Relaxed point defects in Ag2CdSiTeSe3 (Cm)

Each is one defect in a periodic cell, named by the atoms that it adds and removes. Nearby atoms may have rearranged, and its site needn't be the most stable one. Unless it was free, the lattice is the bulk crystal's, which may come from another functional.

One interstitial Al atom (Ag12AlCd6Se18Si6Te6, charge +1), loosely relaxed in r2SCAN+rVV10:
49
Lattice="8.3615 -4.1361 -6.0269 4.3177 -8.2721 6.0963 -4.3177 -8.2721 -6.0963" pbc="T T T"
Si 1.96 -12.218 -9.084
Se 4.277 -8.259 -7.971
Te 3.897 -12.346 -7.483
Ag 8.213 -10.372 -6.06
Ag 8.232 -6.164 -6.108
Ag 4.221 -14.665 -5.99
Ag 4.245 -10.085 -5.965
Ag 4.323 -6.39 -6.01
Ag -0.085 -10.487 -5.882
Al 6.206 -8.261 -5.939
Se -2.337 -10.579 -4.573
Se -2.225 -6.024 -4.639
Se 6.368 -18.761 -4.467
Se 2.044 -14.747 -4.515
Se 6.352 -14.344 -4.506
Se 2.061 -10.088 -4.489
Se 2.119 -6.473 -4.549
Se 6.249 -10.708 -4.338
Se 6.287 -5.83 -4.324
Cd 2.406 -4.122 -3.325
Cd 6.038 -16.542 -3.115
Cd 2.026 -12.435 -3.127
Cd -2.224 -8.301 -3.147
Si 1.983 -8.265 -3.103
Si 10.339 -8.271 -3.117
Si 6.214 -12.612 -3.041
Cd 6.244 -8.269 -3.05
Te -0.184 -4.152 -1.892
Se 4.34 -12.537 -1.76
Se 0.103 -8.199 -1.815
Se 8.553 -8.286 -1.708
Se 4.433 -4.052 -1.655
Te -0.352 -12.386 -1.63
Te 3.812 -16.583 -1.466
Te 8.181 -12.445 -1.465
Te 3.909 -8.24 -1.489
Ag 0.052 -14.65 -0.138
Ag 4.35 -10.564 -0.075
Ag 0.095 -10.144 -0.093
Ag 4.332 -14.353 0.107
Ag 8.588 -10.183 0.101
Ag 4.262 -6.011 0.104
Se 2.168 -10.565 1.428
Se 6.367 -10.082 1.52
Se 2.021 -5.934 1.478
Si 2.024 -12.419 2.725
Cd 2.058 -8.246 2.862
Si 6.235 -8.292 2.967
Se 4.353 -8.332 4.253

One interstitial Al atom (Ag12AlCd6Se18Si6Te6, charge +2, atomic moments summing to 0.6 μB), loosely relaxed in r2SCAN+rVV10:
49
Lattice="8.3615 -4.1361 -6.0269 4.3177 -8.2721 6.0963 -4.3177 -8.2721 -6.0963" pbc="T T T"
Cd 6.067 -12.427 -9.255
Se 4.209 -8.007 -7.952
Te 3.835 -12.412 -7.566
Ag 4.098 -9.995 -6.293
Ag 8.185 -10.533 -6.191
Ag 0.268 -10.47 -6.1
Ag 3.889 -14.61 -5.9
Ag 4.294 -6.611 -5.805
Se 6.159 -14.354 -4.656
Se -1.981 -10.589 -4.621
Se 6.338 -18.772 -4.454
Se 2.211 -10.062 -4.469
Se 2.091 -6.386 -4.466
Se -2.225 -5.972 -4.541
Se 6.386 -5.774 -4.544
Se 1.822 -14.636 -4.381
Se 6.207 -10.458 -4.348
Si 6.073 -12.614 -3.155
Cd 5.721 -7.931 -3.227
Cd 6.145 -16.522 -3.105
Si 10.396 -16.538 -3.131
Al 8.256 -10.286 -3.079
Si 1.902 -8.23 -3.116
Cd 2.005 -4.044 -3.111
Si 6.186 -4.028 -3.076
Cd 1.894 -12.299 -3.011
Se 0.006 -8.33 -1.872
Se 8.418 -8.153 -1.947
Se 4.255 -12.552 -1.795
Se 4.333 -4.104 -1.756
Te -0.341 -4.081 -1.59
Te 3.905 -16.503 -1.469
Te 8.288 -12.356 -1.484
Te -0.425 -12.313 -1.443
Te 3.719 -8.427 -1.378
Ag 4.413 -6.148 -0.179
Ag 0.058 -14.593 -0.02
Ag 4.528 -10.76 0.023
Ag 0.106 -9.99 0.13
Ag 8.631 -9.95 0.102
Ag 0.225 -1.983 0.075
Ag 4.3 -14.301 0.171
Se 2.242 -10.652 1.421
Se 6.454 -10.028 1.571
Se 1.943 -6.006 1.659
Si 2.103 -4.024 2.927
Si 6.296 -8.25 3.011
Cd 2.342 -8.6 3.055
Se 4.516 -8.306 4.424

One interstitial Ni atom (Ag12Cd6NiSe18Si6Te6, charge +2, atomic moments summing to 1.7 μB), loosely relaxed in r2SCAN+rVV10:
49
Lattice="8.3615 -4.1361 -6.0269 4.3177 -8.2721 6.0963 -4.3177 -8.2721 -6.0963" pbc="T T T"
Se 4.169 -8.209 -7.897
Te 3.808 -12.356 -7.681
Ag 0.005 -10.505 -6.19
Ag 4.17 -14.581 -6.085
Ag 4.241 -10.114 -6.124
Ag 4.198 -6.368 -6.085
Ag 8.329 -18.787 -5.891
Ag 8.404 -10.515 -5.922
Se 6.318 -14.367 -4.653
Se 6.295 -5.834 -4.653
Se 6.07 -18.847 -4.59
Se -2.083 -10.558 -4.57
Se 2.067 -10.142 -4.607
Se -2.205 -5.928 -4.555
Se 2.075 -14.755 -4.522
Se 2.104 -6.473 -4.499
Se 6.213 -10.624 -4.435
Si 6.165 -12.601 -3.256
Cd 1.932 -12.414 -3.2
Si 1.959 -8.354 -3.208
Cd -2.166 -8.255 -3.163
Cd 6.352 -7.95 -3.153
Si 6.139 -4.084 -3.162
Cd 6.164 -16.609 -3.148
Si 10.373 -16.531 -3.084
Cd 1.957 -4.267 -2.961
Ni 5.829 -10.451 -1.976
Se 4.334 -12.422 -1.849
Se 0.177 -8.227 -1.807
Se 8.617 -8.187 -1.83
Se 4.345 -4.233 -1.743
Te -0.313 -12.462 -1.555
Te 8.017 -12.379 -1.559
Te 4.014 -8.453 -1.587
Te 3.911 -16.442 -1.484
Te -0.413 -4.154 -1.484
Ag 0.159 -10.18 -0.109
Ag 8.215 -10.03 -0.095
Ag 4.365 -6.19 -0.015
Ag 0.195 -1.903 -0.022
Ag 4.316 -14.203 0.113
Ag 4.351 -10.581 0.267
Se 2.185 -5.97 1.492
Se 2.119 -10.536 1.595
Se 6.409 -10.178 1.762
Si 2.132 -4.129 2.864
Si 6.254 -8.25 3.023
Cd 2.117 -8.205 2.975
Se 4.413 -8.233 4.348

One interstitial Ni atom (Ag12Cd6NiSe18Si6Te6, charge +4), relaxed in r2SCAN+rVV10:
49
Lattice="8.3615 -4.1361 -6.0269 4.3177 -8.2721 6.0963 -4.3177 -8.2721 -6.0963" pbc="T T T"
Cd 6.025 -12.417 -9.239
Se 4.275 -8.246 -7.825
Te 3.79 -12.414 -7.546
Ag 0.056 -10.475 -6.248
Ag 4.134 -10.099 -6.067
Ag 4.301 -14.662 -6.047
Ag 4.195 -6.467 -5.943
Se 2.094 -14.751 -4.597
Se -2.025 -10.598 -4.569
Se 6.276 -18.906 -4.452
Se 6.391 -14.388 -4.518
Se 6.278 -10.682 -4.468
Se 1.966 -6.358 -4.531
Se 6.315 -5.987 -4.497
Se -2.169 -5.941 -4.542
Se 2.014 -10.013 -4.401
Ni 4.191 -10.256 -3.35
Si 6.388 -12.59 -3.16
Cd 1.839 -12.533 -3.194
Cd 6.257 -8.238 -3.088
Si 1.769 -8.104 -3.094
Si 6.162 -4.191 -3.085
Cd 2.008 -4.051 -3.123
Cd 6.246 -16.646 -3.044
Se 4.381 -12.236 -2.021
Se 8.578 -8.249 -1.78
Se -0.067 -8.224 -1.736
Se 4.304 -4.25 -1.729
Te 3.935 -16.356 -1.464
Te -0.364 -12.526 -1.522
Te 3.805 -8.435 -1.54
Te -0.31 -3.962 -1.53
Te 8.199 -12.472 -1.416
Ag 0.131 -10.228 -0.128
Ag 0.051 -6.232 -0.114
Ag 4.213 -13.951 -0.036
Ag 8.639 -10.125 -0.028
Ag 0.075 -14.801 0.061
Ag 4.274 -6.128 0.056
Ag 0.191 -1.717 0.102
Ag 4.373 -10.79 0.18
Se 2.142 -10.585 1.503
Se 6.49 -10.071 1.546
Se 2.071 -6.013 1.512
Si 2.072 -12.387 2.926
Cd 2.107 -8.307 2.923
Si 6.325 -8.26 2.943
Si 2.053 -4.163 2.872
Se 4.442 -8.278 4.256

One interstitial Ni atom (Ag12Cd6NiSe18Si6Te6), relaxed in r2SCAN+rVV10:
49
Lattice="8.3615 -4.1361 -6.0269 4.3177 -8.2721 6.0963 -4.3177 -8.2721 -6.0963" pbc="T T T"
Cd 6.143 -12.385 -9.121
Se 4.228 -8.038 -7.968
Te 3.803 -12.405 -7.553
Ag 3.873 -9.948 -6.311
Ag 4.245 -14.786 -6.149
Ag 0.008 -10.544 -6.072
Ag 8.373 -10.558 -5.662
Ag 4.351 -6.668 -5.711
Se 6.278 -14.143 -4.578
Se 5.991 -10.472 -4.642
Se 6.266 -18.804 -4.501
Se 2.147 -14.706 -4.522
Se -2.149 -10.546 -4.535
Se 2.025 -10.082 -4.46
Se 2.056 -6.433 -4.506
Se -2.209 -5.969 -4.549
Se 6.469 -5.921 -4.485
Cd 6.192 -16.445 -3.188
Cd 2.006 -12.412 -3.09
Cd 10.451 -12.43 -3.064
Si 6.158 -12.335 -3.139
Si 1.905 -8.237 -3.092
Cd 6.05 -8.211 -3.148
Cd 1.974 -4.093 -3.115
Si 6.208 -4.088 -3.124
Ni 7.519 -10.672 -2.849
Se 8.525 -8.416 -1.896
Se 4.327 -12.487 -1.78
Se 4.343 -4.144 -1.822
Se 0.082 -8.167 -1.738
Te 3.921 -16.565 -1.541
Te -0.333 -12.327 -1.529
Te 3.831 -8.223 -1.461
Te -0.34 -4.244 -1.527
Te 8.194 -12.637 -1.413
Ag 0.203 -1.955 -0.153
Ag 4.399 -10.544 -0.082
Ag 0.042 -14.602 -0.012
Ag 8.493 -10.308 -0.039
Ag 4.437 -5.957 0.042
Ag 4.285 -14.348 0.073
Ag 0.16 -10.072 0.06
Se 2.267 -10.581 1.512
Se 2.256 -5.961 1.535
Se 6.386 -10.089 1.56
Si 2.079 -12.389 2.903
Si 6.293 -8.263 2.946
Si 2.087 -4.124 2.902
Se 4.446 -8.235 4.276

One interstitial Ni atom (Ag12Cd6NiSe18Si6Te6, charge +1, atomic moments summing to 0.9 μB), loosely relaxed in r2SCAN+rVV10:
49
Lattice="8.3615 -4.1361 -6.0269 4.3177 -8.2721 6.0963 -4.3177 -8.2721 -6.0963" pbc="T T T"
Cd 6.168 -12.404 -9.115
Se 4.229 -8.042 -7.912
Te 3.827 -12.527 -7.552
Ag 3.757 -10.045 -6.413
Ag 4.181 -14.919 -6.145
Ag 0 -10.576 -6.028
Ag 4.287 -6.417 -5.884
Ag 8.356 -10.492 -5.756
Se 5.936 -10.568 -4.716
Se 6.261 -14.145 -4.56
Se 2.148 -14.722 -4.477
Se -2.156 -10.592 -4.498
Se 2.042 -10.1 -4.455
Se 2.058 -6.438 -4.528
Se -2.197 -5.973 -4.514
Se 6.41 -5.904 -4.531
Se 6.407 -18.806 -4.421
Cd 5.992 -8.183 -3.232
Cd 6.193 -16.422 -3.135
Cd 2.04 -12.414 -3.064
Si 6.15 -12.337 -3.129
Ni 7.548 -10.461 -3.069
Si 1.932 -8.241 -3.109
Cd 1.992 -4.139 -3.105
Si 6.214 -4.118 -3.096
Se 8.513 -8.554 -1.908
Se 0.108 -8.162 -1.757
Se 4.35 -4.142 -1.805
Se 4.363 -12.463 -1.734
Te 3.921 -16.596 -1.511
Te 8.206 -12.381 -1.49
Te -0.331 -12.35 -1.521
Te 3.857 -8.209 -1.482
Te -0.335 -4.194 -1.534
Ag 4.324 -10.502 -0.057
Ag 0.206 -1.96 -0.076
Ag 0.113 -14.607 -0.04
Ag 0.098 -10.064 0.025
Ag 4.271 -14.375 0.075
Ag 4.46 -5.957 0.061
Ag 8.581 -10.154 0.28
Se 2.193 -10.597 1.507
Se 2.242 -6.004 1.494
Se 6.33 -10.109 1.582
Si 2.072 -12.391 2.92
Cd 2.188 -8.329 2.929
Si 2.117 -4.192 2.899
Si 6.299 -8.289 2.98
Se 4.462 -8.267 4.317
